Relaxed structures from a DFT study of In on Co's site at the basal ⟨a⟩ edge dislocation in Co (P63/mmc)

They can include metastable forms and reference structures, such as a clean host or a free molecule. Learned potentials proposed many of the starting structures, and made any amorphous part.

The defect in the dipole's cell (Co743In, net moment 1232.1 μB), relaxed in RPBE with the first 500 atoms held:
744
Lattice="39.1538 0 0 0.0682 24.4975 2.1788 0 0 8.7151" pbc="T T T"
Co 9.427 5.296 0.511
Co 12.111 5.293 0.528
Co 4.012 5.225 0.642
Co 6.728 5.303 0.561
Co 14.832 5.261 0.603
Co 19.924 0.987 0.742
Co 38.115 0.956 0.746
Co 1.569 1.085 0.725
Co 17.309 1.12 0.718
Co 4.181 1.202 0.7
Co 14.694 1.227 0.691
Co 6.795 1.272 0.68
Co 9.428 1.291 0.673
Co 12.07 1.279 0.676
Co 25.227 4.828 0.71
Co 27.77 4.785 0.712
Co 30.311 4.782 0.713
Co 32.853 4.818 0.712
Co 22.678 4.904 0.705
Co 35.397 4.888 0.71
Co 20.113 5.01 0.694
Co 37.952 4.985 0.704
Co 1.378 5.101 0.686
Co 17.511 5.135 0.667
Co 27.724 0.73 0.791
Co 30.327 0.726 0.792
Co 25.126 0.775 0.777
Co 32.924 0.762 0.779
Co 35.516 0.841 0.763
Co 22.529 0.862 0.76
Co 5.88 9.446 0.857
Co 10.704 9.447 0.927
Co 8.297 9.457 0.914
Co 13.114 9.45 0.887
Co 8.098 3.301 1.234
Co 10.758 3.294 1.22
Co 2.815 3.167 1.345
Co 16.056 3.208 1.316
Co 5.452 3.277 1.287
Co 13.414 3.287 1.257
Co 29.032 2.748 1.447
Co 23.881 2.838 1.432
Co 26.457 2.773 1.443
Co 31.605 2.765 1.446
Co 34.178 2.823 1.438
Co 21.295 2.939 1.408
Co 36.756 2.914 1.421
Co 0.197 3.033 1.391
Co 18.688 3.068 1.37
Co 31.555 6.834 1.409
Co 34.058 6.886 1.416
Co 36.555 6.968 1.428
Co 39.034 7.077 1.449
Co 36.426 11.074 1.426
Co 36.335 15.195 1.408
Co 19.091 7.109 1.463
Co 2.326 7.209 1.496
Co 16.668 7.256 1.538
Co 38.873 11.199 1.466
Co 2.159 11.333 1.507
Co 38.774 15.333 1.453
Co 2.073 15.455 1.482
Co 4.541 15.55 1.504
Co 7.018 15.61 1.521
Co 9.498 15.634 1.53
Co 11.977 15.621 1.527
Co 14.454 15.571 1.511
Co 4.726 7.351 1.606
Co 4.603 11.448 1.552
Co 7.053 11.51 1.598
Co 9.497 11.519 1.625
Co 11.937 11.513 1.614
Co 14.385 11.471 1.573
Co 7.105 7.394 1.748
Co 14.284 7.38 1.679
Co 9.499 7.357 1.81
Co 11.901 7.366 1.789
Co 8.084 5.301 2.708
Co 10.768 5.293 2.689
Co 13.466 5.29 2.739
Co 2.685 5.163 2.847
Co 16.184 5.202 2.819
Co 5.364 5.279 2.782
Co 34.017 8.931 2.846
Co 36.408 13.135 2.837
Co 36.248 17.255 2.838
Co 23.828 0.813 2.948
Co 21.228 0.921 2.93
Co 36.815 0.895 2.934
Co 0.264 1.021 2.915
Co 2.875 1.147 2.892
Co 18.617 1.054 2.909
Co 5.487 1.244 2.867
Co 16.001 1.18 2.883
Co 8.109 1.286 2.854
Co 10.75 1.288 2.852
Co 13.384 1.26 2.861
Co 26.499 4.802 2.89
Co 29.041 4.779 2.891
Co 31.582 4.795 2.891
Co 34.124 4.849 2.89
Co 23.953 4.862 2.887
Co 36.673 4.933 2.886
Co 0.084 5.042 2.875
Co 21.398 4.954 2.88
Co 18.818 5.07 2.862
Co 36.488 9.019 2.867
Co 38.945 9.135 2.894
Co 2.234 9.27 2.934
Co 38.848 13.268 2.879
Co 2.138 13.397 2.919
Co 38.682 17.392 2.898
Co 2 17.507 2.923
Co 4.494 17.596 2.936
Co 14.507 17.618 2.94
Co 6.996 17.656 2.944
Co 9.501 17.681 2.947
Co 12.005 17.668 2.946
Co 1.774 21.559 2.94
Co 17.234 21.588 2.938
Co 4.356 21.657 2.92
Co 6.929 21.723 2.91
Co 12.077 21.736 2.91
Co 14.652 21.68 2.919
Co 9.502 21.751 2.907
Co 26.424 0.747 2.964
Co 29.026 0.724 2.973
Co 31.626 0.739 2.966
Co 34.22 0.796 2.95
Co 16.754 9.315 2.956
Co 4.665 9.403 2.997
Co 14.325 9.43 3.032
Co 4.591 13.5 2.958
Co 14.402 13.522 2.971
Co 7.047 13.562 2.987
Co 9.499 13.581 2.998
Co 11.949 13.57 2.994
Co 35.703 21.3 3.024
Co 38.328 21.434 2.974
Co 9.501 9.449 3.107
Co 7.091 9.462 3.068
Co 11.908 9.45 3.091
Co 6.774 3.299 3.437
Co 9.428 3.297 3.399
Co 12.088 3.293 3.412
Co 1.503 3.099 3.549
Co 17.375 3.14 3.523
Co 4.133 3.23 3.496
Co 14.736 3.26 3.465
Co 25.169 2.801 3.617
Co 27.744 2.755 3.625
Co 30.319 2.752 3.626
Co 32.892 2.789 3.622
Co 22.59 2.884 3.6
Co 35.466 2.864 3.609
Co 19.995 3.001 3.57
Co 38.051 2.971 3.586
Co 32.807 6.855 3.591
Co 35.308 6.923 3.6
Co 37.798 7.02 3.615
Co 1.109 7.141 3.646
Co 35.2 11.022 3.585
Co 37.65 11.134 3.625
Co 37.553 15.265 3.612
Co 0.845 15.397 3.647
Co 3.142 19.59 3.646
Co 15.861 19.616 3.647
Co 5.689 19.667 3.643
Co 8.231 19.712 3.642
Co 10.772 19.718 3.642
Co 13.314 19.685 3.644
Co 36.955 23.383 3.635
Co 0.411 23.512 3.613
Co 18.601 23.545 3.607
Co 3.012 23.633 3.595
Co 5.606 23.722 3.579
Co 13.402 23.739 3.573
Co 15.998 23.662 3.589
Co 8.2 23.768 3.565
Co 10.802 23.773 3.561
Co 17.873 7.18 3.671
Co 3.531 7.281 3.721
Co 0.939 11.266 3.665
Co 3.38 11.396 3.708
Co 15.61 11.429 3.727
Co 3.305 15.506 3.672
Co 5.779 15.585 3.692
Co 8.258 15.627 3.706
Co 10.738 15.632 3.709
Co 13.216 15.601 3.699
Co 37.147 19.369 3.677
Co 0.583 19.487 3.654
Co 31.726 23.219 3.678
Co 34.343 23.275 3.661
Co 15.473 7.331 3.782
Co 5.828 11.487 3.755
Co 8.277 11.519 3.794
Co 10.717 11.517 3.803
Co 13.16 11.499 3.775
Co 5.916 7.396 3.861
Co 13.095 7.382 3.925
Co 8.299 7.373 3.97
Co 10.701 7.354 3.988
Co 6.728 5.302 4.919
Co 9.427 5.296 4.868
Co 12.111 5.294 4.886
Co 14.694 1.227 5.049
Co 6.795 1.272 5.037
Co 9.428 1.291 5.031
Co 12.07 1.279 5.034
Co 1.378 5.101 5.043
Co 17.511 5.135 5.024
Co 4.011 5.226 4.999
Co 14.831 5.261 4.96
Co 35.254 8.971 5.035
Co 37.628 13.2 5.037
Co 27.724 0.73 5.149
Co 25.126 0.775 5.135
Co 32.924 0.762 5.137
Co 35.516 0.841 5.121
Co 22.529 0.862 5.118
Co 19.924 0.987 5.099
Co 38.115 0.956 5.104
Co 1.569 1.085 5.083
Co 17.309 1.12 5.075
Co 4.181 1.202 5.058
Co 25.227 4.828 5.067
Co 27.77 4.785 5.07
Co 30.311 4.782 5.07
Co 32.853 4.818 5.07
Co 22.678 4.904 5.063
Co 35.397 4.888 5.068
Co 20.113 5.01 5.052
Co 37.952 4.985 5.061
Co 37.719 9.074 5.058
Co 1.014 9.201 5.09
Co 3.45 9.34 5.14
Co 0.915 13.334 5.078
Co 3.363 13.453 5.117
Co 37.459 17.326 5.054
Co 0.76 17.452 5.092
Co 3.245 17.555 5.109
Co 5.744 17.63 5.119
Co 13.257 17.647 5.123
Co 8.248 17.673 5.125
Co 10.753 17.679 5.126
Co 0.477 21.499 5.134
Co 3.067 21.612 5.108
Co 15.941 21.639 5.106
Co 5.642 21.695 5.093
Co 8.215 21.742 5.087
Co 10.789 21.749 5.087
Co 13.364 21.713 5.092
Co 30.327 0.726 5.15
Co 5.88 9.446 5.214
Co 15.539 9.382 5.171
Co 13.114 9.45 5.245
Co 5.819 13.536 5.153
Co 8.274 13.576 5.174
Co 10.724 13.579 5.176
Co 13.175 13.552 5.164
Co 34.384 21.243 5.232
Co 37.018 21.367 5.176
Co 10.704 9.447 5.285
Co 8.297 9.457 5.272
Co 5.452 3.278 5.645
Co 8.099 3.301 5.591
Co 10.759 3.294 5.577
Co 13.414 3.287 5.615
Co 0.197 3.033 5.748
Co 18.688 3.068 5.727
Co 2.815 3.167 5.703
Co 16.056 3.208 5.674
Co 6.902 23.75 5.75
Co 9.5 23.775 5.739
Co 12.103 23.761 5.744
Co 29.031 2.748 5.805
Co 23.881 2.838 5.789
Co 26.457 2.773 5.801
Co 31.605 2.765 5.803
Co 34.178 2.823 5.795
Co 21.295 2.939 5.766
Co 36.756 2.914 5.778
Co 31.555 6.834 5.767
Co 34.058 6.886 5.774
Co 36.555 6.968 5.786
Co 19.091 7.109 5.82
Co 39.034 7.077 5.806
Co 36.426 11.074 5.784
Co 38.873 11.199 5.823
Co 36.335 15.195 5.766
Co 38.774 15.333 5.81
Co 2.073 15.455 5.839
Co 38.447 19.429 5.842
Co 1.865 19.542 5.828
Co 4.416 19.633 5.823
Co 6.96 19.694 5.821
Co 9.501 19.72 5.82
Co 12.043 19.706 5.822
Co 14.587 19.655 5.824
Co 33.036 23.24 5.85
Co 35.649 23.324 5.827
Co 38.261 23.447 5.803
Co 19.906 23.478 5.797
Co 1.712 23.575 5.783
Co 17.298 23.608 5.777
Co 4.309 23.683 5.766
Co 14.7 23.706 5.76
Co 2.326 7.209 5.854
Co 16.668 7.256 5.895
Co 2.159 11.333 5.865
Co 4.603 11.448 5.91
Co 14.385 11.471 5.93
Co 4.541 15.55 5.861
Co 7.018 15.61 5.879
Co 9.498 15.634 5.888
Co 11.977 15.621 5.884
Co 14.454 15.571 5.869
Co 35.831 19.305 5.878
Co 4.726 7.352 5.964
Co 14.284 7.38 6.036
Co 7.053 11.51 5.956
Co 9.497 11.519 5.982
Co 11.937 11.513 5.972
Co 7.105 7.393 6.106
Co 11.901 7.366 6.147
Co 9.498 7.357 6.167
Co 10.768 5.293 7.047
Co 5.364 5.28 7.14
Co 8.084 5.301 7.065
Co 13.467 5.29 7.097
Co 2.875 1.147 7.249
Co 5.487 1.244 7.225
Co 16.001 1.18 7.24
Co 8.109 1.286 7.211
Co 10.75 1.288 7.21
Co 13.385 1.26 7.218
Co 26.499 4.802 7.247
Co 29.041 4.779 7.249
Co 31.582 4.795 7.249
Co 34.124 4.849 7.248
Co 23.953 4.862 7.244
Co 36.673 4.933 7.244
Co 0.084 5.042 7.233
Co 21.398 4.954 7.237
Co 18.818 5.07 7.22
Co 2.685 5.163 7.205
Co 16.184 5.202 7.176
Co 34.017 8.931 7.204
Co 36.488 9.019 7.225
Co 36.408 13.135 7.194
Co 38.848 13.268 7.237
Co 36.248 17.255 7.195
Co 26.424 0.747 7.322
Co 29.026 0.724 7.33
Co 31.626 0.739 7.323
Co 23.828 0.813 7.305
Co 34.22 0.796 7.308
Co 21.228 0.921 7.288
Co 36.815 0.895 7.292
Co 0.264 1.021 7.273
Co 18.617 1.054 7.266
Co 38.945 9.135 7.252
Co 2.234 9.27 7.291
Co 16.754 9.314 7.314
Co 2.138 13.397 7.276
Co 4.591 13.5 7.315
Co 14.402 13.522 7.328
Co 7.047 13.562 7.345
Co 38.682 17.392 7.256
Co 2 17.507 7.28
Co 4.494 17.596 7.293
Co 14.507 17.618 7.297
Co 6.996 17.656 7.302
Co 9.501 17.681 7.305
Co 12.005 17.668 7.304
Co 38.328 21.434 7.332
Co 1.774 21.558 7.298
Co 17.234 21.588 7.296
Co 4.356 21.658 7.278
Co 6.929 21.723 7.268
Co 12.077 21.736 7.267
Co 14.652 21.68 7.276
Co 9.502 21.751 7.265
Co 4.665 9.403 7.354
Co 14.325 9.43 7.389
Co 7.091 9.461 7.426
Co 11.908 9.45 7.449
Co 9.499 13.581 7.356
Co 11.949 13.57 7.351
Co 35.703 21.3 7.382
Co 9.501 9.449 7.464
Co 6.773 3.299 7.794
Co 9.428 3.296 7.756
Co 12.088 3.293 7.769
Co 14.736 3.26 7.823
Co 19.995 3.001 7.927
Co 38.051 2.971 7.944
Co 1.503 3.099 7.906
Co 17.375 3.14 7.881
Co 4.133 3.23 7.853
Co 32.807 6.855 7.948
Co 35.2 11.022 7.943
Co 5.605 23.722 7.937
Co 13.402 23.739 7.93
Co 15.998 23.662 7.947
Co 8.2 23.768 7.922
Co 10.802 23.773 7.919
Co 25.169 2.801 7.975
Co 27.744 2.755 7.982
Co 30.319 2.752 7.983
Co 32.892 2.789 7.979
Co 22.59 2.884 7.958
Co 35.466 2.864 7.967
Co 35.308 6.923 7.958
Co 37.798 7.02 7.973
Co 1.109 7.141 8.003
Co 17.873 7.18 8.028
Co 37.65 11.134 7.982
Co 0.939 11.266 8.022
Co 37.553 15.265 7.969
Co 0.845 15.397 8.005
Co 3.305 15.506 8.03
Co 5.779 15.585 8.049
Co 37.147 19.368 8.035
Co 0.583 19.487 8.012
Co 3.142 19.59 8.003
Co 15.861 19.616 8.005
Co 5.689 19.667 8
Co 8.231 19.712 7.999
Co 10.772 19.718 8
Co 13.314 19.685 8.001
Co 31.726 23.219 8.035
Co 34.343 23.275 8.018
Co 36.955 23.383 7.993
Co 0.411 23.512 7.971
Co 18.601 23.545 7.965
Co 3.012 23.633 7.953
Co 3.531 7.281 8.078
Co 15.473 7.33 8.139
Co 3.38 11.396 8.066
Co 15.61 11.429 8.085
Co 5.828 11.487 8.112
Co 13.16 11.5 8.132
Co 8.258 15.627 8.063
Co 10.738 15.632 8.067
Co 13.216 15.601 8.056
Co 5.916 7.397 8.218
Co 8.276 11.519 8.152
Co 10.717 11.517 8.16
Co 8.298 7.372 8.327
Co 10.701 7.354 8.346
Co 13.095 7.382 8.282
Co 35.254 8.971 9.392
Co 37.719 9.074 9.416
Co 1.014 9.201 9.448
Co 37.628 13.2 9.395
Co 0.915 13.334 9.435
Co 37.459 17.326 9.411
Co 0.76 17.452 9.449
Co 5.642 21.695 9.45
Co 8.215 21.742 9.444
Co 10.789 21.749 9.444
Co 13.364 21.713 9.449
Co 3.45 9.34 9.498
Co 15.539 9.382 9.529
Co 3.363 13.453 9.475
Co 5.819 13.536 9.511
Co 8.274 13.576 9.531
Co 10.724 13.579 9.534
Co 13.175 13.551 9.521
Co 3.245 17.555 9.466
Co 5.744 17.63 9.477
Co 13.257 17.647 9.48
Co 8.248 17.673 9.482
Co 10.753 17.679 9.484
Co 37.018 21.367 9.533
Co 0.477 21.499 9.492
Co 3.066 21.612 9.465
Co 15.941 21.639 9.463
Co 34.384 21.243 9.589
Co 1.712 23.575 10.14
Co 17.298 23.608 10.134
Co 4.309 23.683 10.124
Co 6.902 23.75 10.108
Co 14.7 23.706 10.117
Co 9.5 23.776 10.097
Co 12.103 23.761 10.102
Co 35.831 19.305 10.236
Co 38.447 19.429 10.2
Co 1.865 19.542 10.185
Co 4.416 19.632 10.18
Co 6.96 19.694 10.178
Co 9.501 19.72 10.178
Co 12.043 19.706 10.179
Co 14.587 19.655 10.181
Co 33.036 23.24 10.207
Co 35.649 23.324 10.184
Co 38.261 23.447 10.16
Co 19.906 23.478 10.154
Co 26.547 6.836 1.409
Co 29.052 6.815 1.407
Co 24.045 6.893 1.416
Co 21.554 6.985 1.431
Co 26.618 10.919 1.358
Co 29.069 10.909 1.357
Co 31.52 10.926 1.362
Co 24.159 10.977 1.385
Co 33.973 10.978 1.388
Co 21.708 11.087 1.434
Co 21.783 15.212 1.404
Co 19.266 11.227 1.477
Co 16.829 11.369 1.524
Co 19.357 15.361 1.455
Co 16.914 15.484 1.487
Co 29.089 17.149 2.532
Co 26.7 17.254 2.541
Co 31.486 17.118 2.575
Co 26.66 12.892 2.735
Co 29.09 12.969 2.729
Co 31.525 12.977 2.744
Co 33.861 17.121 2.707
Co 24.251 17.277 2.675
Co 24.101 8.931 2.848
Co 26.584 8.874 2.832
Co 29.063 8.857 2.823
Co 31.541 8.877 2.829
Co 24.143 12.947 2.779
Co 33.969 13.028 2.788
Co 21.717 13.145 2.84
Co 21.874 17.272 2.834
Co 21.634 9.031 2.87
Co 19.186 9.164 2.904
Co 19.284 13.293 2.883
Co 16.847 13.427 2.928
Co 19.452 17.421 2.896
Co 16.991 17.536 2.924
Co 22.457 21.331 3.029
Co 19.834 21.464 2.976
Co 25.1 21.249 3.09
Co 27.771 21.228 3.129
Co 30.417 21.2 3.126
Co 33.065 21.208 3.081
Co 27.979 15.05 3.413
Co 30.317 15.043 3.426
Co 27.85 10.908 3.542
Co 30.296 10.913 3.537
Co 32.713 15.041 3.478
In 25.46 15.084 3.491
Co 27.8 6.821 3.587
Co 30.304 6.819 3.587
Co 22.797 6.935 3.602
Co 25.295 6.86 3.591
Co 20.317 7.042 3.623
Co 25.387 10.927 3.56
Co 32.747 10.946 3.552
Co 22.925 11.02 3.597
Co 20.483 11.154 3.634
Co 22.923 15.149 3.557
Co 35.127 15.126 3.555
Co 20.558 15.287 3.614
Co 21.211 23.412 3.632
Co 18.047 11.3 3.68
Co 18.129 15.427 3.653
Co 15.683 15.532 3.68
Co 34.492 19.245 3.73
Co 21.009 19.398 3.683
Co 18.419 19.518 3.658
Co 26.453 23.237 3.675
Co 29.097 23.215 3.684
Co 23.826 23.304 3.657
Co 29.077 19.202 3.847
Co 31.769 19.195 3.809
Co 23.669 19.303 3.771
Co 26.402 19.272 3.808
Co 27.85 17.116 4.719
Co 30.27 17.136 4.722
Co 32.665 17.1 4.81
Co 27.846 12.991 4.914
Co 30.294 12.974 4.911
Co 32.741 12.997 4.944
Co 25.463 17.291 4.864
Co 25.342 8.899 5.023
Co 27.821 8.859 5.006
Co 30.299 8.866 5.004
Co 32.779 8.9 5.016
Co 22.868 8.972 5.04
Co 25.399 12.914 5.003
Co 22.956 13.097 4.997
Co 35.189 13.075 4.992
Co 20.509 13.218 5.039
Co 23.089 17.177 4.952
Co 35.047 17.183 4.959
Co 20.679 17.353 5.046
Co 20.41 9.097 5.065
Co 17.969 9.238 5.106
Co 18.07 13.365 5.085
Co 15.625 13.479 5.13
Co 18.23 17.481 5.092
Co 15.751 17.581 5.112
Co 18.532 21.529 5.134
Co 23.777 21.289 5.245
Co 21.145 21.393 5.18
Co 26.436 21.234 5.302
Co 29.087 21.203 5.313
Co 31.744 21.197 5.285
Co 29.094 15.048 5.6
Co 31.495 15.037 5.626
Co 26.621 10.923 5.733
Co 29.067 10.918 5.713
Co 31.519 10.927 5.72
Co 33.973 10.979 5.746
Co 26.697 15.044 5.72
Co 33.91 15.072 5.694
Co 26.548 6.837 5.768
Co 29.052 6.814 5.765
Co 24.045 6.894 5.775
Co 21.554 6.984 5.789
Co 24.153 10.976 5.76
Co 21.708 11.094 5.789
Co 19.266 11.228 5.836
Co 24.2 15.093 5.777
Co 21.781 15.211 5.765
Co 19.357 15.361 5.814
Co 16.914 15.483 5.846
Co 19.712 19.458 5.848
Co 17.138 19.571 5.83
Co 25.139 23.263 5.848
Co 22.516 23.355 5.825
Co 16.829 11.369 5.882
Co 33.133 19.203 5.948
Co 22.33 19.324 5.885
Co 27.776 23.221 5.859
Co 30.413 23.21 5.859
Co 27.737 19.2 6.012
Co 30.422 19.199 6.008
Co 25.022 19.293 5.991
Co 29.073 17.146 6.887
Co 31.476 17.116 6.931
Co 26.668 17.128 6.96
Co 26.633 12.984 7.129
Co 29.074 12.976 7.085
Co 31.518 12.981 7.102
Co 33.966 13.029 7.145
Co 33.857 17.121 7.063
Co 24.282 17.17 7.075
Co 24.104 8.936 7.212
Co 26.58 8.879 7.195
Co 29.06 8.862 7.181
Co 31.54 8.878 7.187
Co 21.637 9.035 7.228
Co 24.175 13.034 7.17
Co 21.729 13.15 7.194
Co 19.29 13.296 7.241
Co 21.888 17.276 7.179
Co 19.187 9.166 7.262
Co 16.849 13.428 7.286
Co 19.46 17.42 7.254
Co 16.994 17.535 7.282
Co 19.836 21.462 7.334
Co 33.066 21.208 7.438
Co 22.46 21.326 7.386
Co 27.761 21.208 7.485
Co 30.421 21.202 7.48
Co 25.108 21.25 7.467
Co 30.29 15.046 7.782
Co 32.699 15.042 7.833
Co 27.888 15.051 7.798
Co 27.799 6.821 7.943
Co 30.303 6.82 7.944
Co 25.295 6.859 7.947
Co 27.845 10.916 7.897
Co 30.293 10.917 7.893
Co 32.745 10.947 7.909
Co 22.93 11.031 7.95
Co 25.388 10.955 7.918
Co 23.01 15.146 7.903
Co 25.452 15.059 7.851
Co 35.123 15.127 7.911
Co 22.797 6.935 7.959
Co 20.317 7.043 7.98
Co 20.486 11.158 7.991
Co 18.049 11.301 8.037
Co 20.58 15.288 7.97
Co 18.14 15.426 8.01
Co 15.685 15.532 8.037
Co 21.017 19.393 8.044
Co 18.421 19.517 8.015
Co 26.459 23.238 8.031
Co 29.094 23.211 8.038
Co 23.825 23.301 8.015
Co 21.211 23.41 7.99
Co 34.491 19.244 8.088
Co 23.667 19.282 8.109
Co 26.405 19.215 8.182
Co 29.091 19.209 8.194
Co 31.773 19.195 8.163
Co 30.288 17.138 9.078
Co 27.886 17.16 9.08
Co 25.478 17.119 9.176
Co 32.673 17.101 9.167
Co 25.406 13.015 9.319
Co 27.862 12.977 9.274
Co 30.3 12.974 9.267
Co 32.744 12.997 9.3
Co 35.19 13.075 9.348
Co 23.078 17.199 9.297
Co 35.051 17.183 9.316
Co 25.341 8.894 9.378
Co 27.824 8.861 9.363
Co 30.302 8.865 9.36
Co 32.78 8.899 9.373
Co 22.865 8.978 9.396
Co 20.408 9.097 9.421
Co 22.945 13.088 9.351
Co 20.506 13.22 9.397
Co 18.069 13.365 9.442
Co 20.676 17.351 9.406
Co 18.229 17.482 9.449
Co 17.968 9.238 9.463
Co 15.625 13.479 9.487
Co 15.751 17.581 9.469
Co 21.147 21.39 9.538
Co 18.532 21.529 9.491
Co 31.746 21.198 9.642
Co 23.776 21.278 9.601
Co 26.44 21.233 9.65
Co 29.102 21.219 9.663
Co 26.718 15.072 9.921
Co 31.501 15.037 9.981
Co 24.195 15.104 9.981
Co 29.109 15.054 9.952
Co 33.913 15.071 10.05
Co 19.713 19.459 10.204
Co 17.138 19.571 10.187
Co 27.776 23.223 10.216
Co 30.416 23.214 10.219
Co 25.139 23.263 10.202
Co 22.518 23.352 10.182
Co 33.131 19.203 10.308
Co 22.344 19.325 10.256
Co 25.06 19.27 10.296
Co 27.766 19.241 10.36
Co 30.429 19.204 10.368
